Relaxed structures: Al0.1875Ga0.8125N/Al0.0625Ga0.9375N on GaN(0001)

Each layer is strained to the substrate's lattice, and an alloy is one quasirandom cell.

A superlattice of the two layers (Al5Ga43N48), relaxed in r2SCAN:
96
Lattice="6.364 0 0 -3.182 5.5114 0 0 0 30.8986" pbc="T T T"
N 0 1.838 0.643
N 3.182 1.878 0.659
N -1.626 4.573 0.659
N 1.626 4.573 0.659
Ga 1.593 0.918 1.272
Ga 4.771 0.918 1.272
Ga 0 3.677 1.274
Al 3.182 3.675 1.266
N 1.591 0.918 3.219
N 4.773 0.918 3.219
N 0 3.676 3.223
N 3.182 3.676 3.164
Ga 3.182 1.845 3.839
Ga -1.598 4.591 3.845
Ga 1.598 4.591 3.845
Ga 0 1.837 3.85
N 0 1.836 5.798
N 3.182 1.838 5.788
N -1.593 4.595 5.798
N 1.593 4.595 5.798
Ga 1.593 0.922 6.435
Ga 4.771 0.922 6.435
Ga 0 3.674 6.427
Ga 3.182 3.672 6.429
N 1.594 0.958 8.396
N 4.77 0.958 8.396
N 0 3.636 8.378
N 3.182 3.632 8.372
Al 0 1.835 8.972
Al 3.182 1.838 8.983
Ga -1.594 4.592 8.988
Ga 1.594 4.592 8.988
N 0 1.836 10.857
N 3.182 1.878 10.877
N -1.626 4.572 10.935
N 1.626 4.572 10.935
Ga 1.592 0.925 11.518
Ga 4.772 0.925 11.518
Ga 0 3.667 11.526
Al 3.182 3.666 11.523
N 3.182 3.669 13.416
N 1.591 0.92 13.467
N 4.773 0.92 13.467
N 0 3.671 13.472
Ga 0 1.835 14.101
Ga 3.182 1.843 14.094
Ga -1.598 4.588 14.088
Ga 1.598 4.588 14.088
N 0 1.836 16.049
N 3.182 1.839 16.045
N -1.594 4.591 16.041
N 1.594 4.591 16.041
Ga 1.592 0.917 16.677
Ga 4.772 0.917 16.677
Ga 0 3.675 16.676
Ga 3.182 3.674 16.683
N 1.592 0.918 18.629
N 4.772 0.918 18.629
N 0 3.675 18.628
N 3.182 3.674 18.636
Ga 0 1.837 19.261
Ga 3.182 1.835 19.268
Ga -1.589 4.593 19.268
Ga 1.589 4.593 19.268
N 0 1.837 21.212
N 3.182 1.834 21.223
N -1.588 4.595 21.223
N 1.588 4.595 21.223
Ga 3.182 3.674 21.85
Ga 1.587 0.921 21.861
Ga 4.777 0.921 21.861
Ga 0 3.67 21.861
N 1.555 0.94 23.819
N 4.809 0.94 23.819
N 0 3.633 23.819
N 3.182 3.675 23.798
Al 0 1.838 24.43
Ga 3.182 1.836 24.431
Ga -1.59 4.594 24.431
Ga 1.59 4.594 24.431
N 0 1.838 26.328
N 3.182 1.837 26.381
N -1.59 4.594 26.381
N 1.59 4.594 26.381
Ga 1.585 0.922 27.007
Ga 4.779 0.922 27.007
Ga 0 3.668 27.007
Ga 3.182 3.675 27.012
N 1.59 0.919 28.962
N 4.773 0.919 28.962
N 0 3.674 28.962
N 3.182 3.675 28.959
Ga 0 1.838 29.597
Ga 3.182 1.84 29.599
Ga -1.593 4.592 29.599
Ga 1.593 4.592 29.599
